Relaxed point defects in NdLaTe3 (Pnma)

Each is one defect in a periodic cell, named by the atoms that it adds and removes. Nearby atoms may have rearranged, and its site needn't be the most stable one. Unless it was free, the lattice is the bulk crystal's, which may come from another functional.

Nd in place of one Te atom (La12Nd13Te35, charge -1), relaxed in r2SCAN+rVV10:
60
Lattice="0 0 11.9871 12.3765 0 0 0 13.4638 0" pbc="T T T"
La 9.932 5.604 0.008
La 9.935 10.108 -0.001
La 9.8 1.116 0.072
La 2.514 3.634 0.142
La 2.506 12.082 0.123
Te 7.612 3.369 0.703
Te 7.669 7.857 0.695
Te 7.608 12.325 0.702
Te 11.868 3.274 1.385
Te 11.862 12.406 1.416
Te 11.833 7.851 1.499
Nd 5.944 1.119 2.28
Nd 6.015 5.624 2.266
Nd 6.007 10.088 2.269
Te 2.751 1.119 2.372
Te 2.842 5.735 2.488
Te 2.831 9.991 2.489
Te 8.988 1.122 3.563
Te 8.998 5.581 3.555
Te 8.993 10.114 3.559
Nd 12.179 5.582 3.704
Nd 12.171 10.111 3.714
Nd 12.165 1.115 3.755
Te 5.606 3.366 4.485
Te 5.643 7.856 4.508
Te 5.603 12.34 4.492
Te 1.433 3.379 5.27
Te 1.402 7.843 5.322
Te 1.431 12.32 5.288
La 3.703 1.12 5.988
La 8.586 3.355 6.006
La 3.73 5.621 5.967
La 8.582 7.852 5.995
La 3.718 10.089 5.978
La 8.588 12.355 6
Te 10.886 5.661 6.623
Te 10.876 10.062 6.634
Te 10.892 1.127 6.7
Te 6.673 1.117 7.515
Te 6.702 5.578 7.527
Te 6.7 10.124 7.515
Nd 0.064 3.467 8.137
Nd 0.072 12.266 8.165
Nd 0.173 7.865 8.251
Te 3.383 7.849 8.399
Te 3.274 3.353 8.474
Te 3.272 12.376 8.492
Te 9.562 3.333 9.592
Te 9.564 7.855 9.562
Te 9.557 12.386 9.594
Nd 6.417 7.857 9.737
Nd 6.366 3.324 9.766
Nd 6.372 12.358 9.762
Nd 1.745 1.167 10.223
Te 0.525 5.636 10.46
Te 0.527 10.085 10.465
Te 4.795 5.659 11.302
Te 4.785 10.043 11.308
Te 4.704 1.107 11.36
La 2.407 7.853 11.91

Nd in place of one Te atom (La12Nd13Te35, charge +4, atomic moments summing to 0.6 μB), relaxed in r2SCAN+rVV10:
60
Lattice="0 0 11.9871 12.3765 0 0 0 13.4638 0" pbc="T T T"
Te 4.309 1.127 0.036
Te 7.732 3.374 0.634
Te 7.734 12.326 0.633
Te 7.654 7.85 0.668
Te 11.954 3.229 1.523
Te 11.857 7.857 1.519
Te 11.964 12.495 1.522
Nd 6.034 5.573 2.222
Nd 6.03 10.132 2.218
Nd 6.466 1.118 2.284
Te 2.819 5.461 2.361
Te 2.816 10.243 2.364
Nd 3.094 1.113 3.051
Te 8.998 5.542 3.545
Te 9.001 10.17 3.537
Te 9.055 1.132 3.687
Nd 12.229 5.567 3.689
Nd 12.222 10.144 3.687
Nd 11.996 1.123 3.906
Te 5.425 3.174 4.415
Te 5.645 7.851 4.415
Te 5.421 12.532 4.418
Te 1.573 3.173 5.213
Te 1.486 7.859 5.163
Te 1.568 12.536 5.221
La 8.624 7.857 5.925
La 3.76 10.057 5.947
La 8.574 3.389 6.032
La 3.762 5.649 5.953
La 8.576 12.323 6.026
La 3.847 1.117 6.636
Te 10.951 5.589 6.573
Te 10.952 10.123 6.575
Te 10.809 1.122 6.793
Te 6.705 10.109 7.45
Te 6.703 5.6 7.453
Te 6.786 1.12 7.745
Nd 0.123 3.378 8.146
Nd 0.177 7.857 8.064
Nd 0.118 12.336 8.154
Te 3.368 7.853 8.359
Te 3.352 3.544 8.551
Te 3.351 12.161 8.552
Te 9.555 3.478 9.509
Te 9.559 7.863 9.486
Te 9.554 12.252 9.514
Nd 6.408 7.852 9.699
Nd 6.383 3.476 9.776
Nd 6.386 12.222 9.775
Te 0.564 1.124 10.343
Te 0.446 5.713 10.359
Te 0.447 9.993 10.363
Te 4.766 5.687 11.313
Te 4.764 10.018 11.314
La 2.289 3.6 11.7
La 2.294 12.108 11.698
La 10.018 1.124 11.823
La 2.408 7.851 11.948
La 9.976 5.652 11.971
La 9.974 10.048 11.965
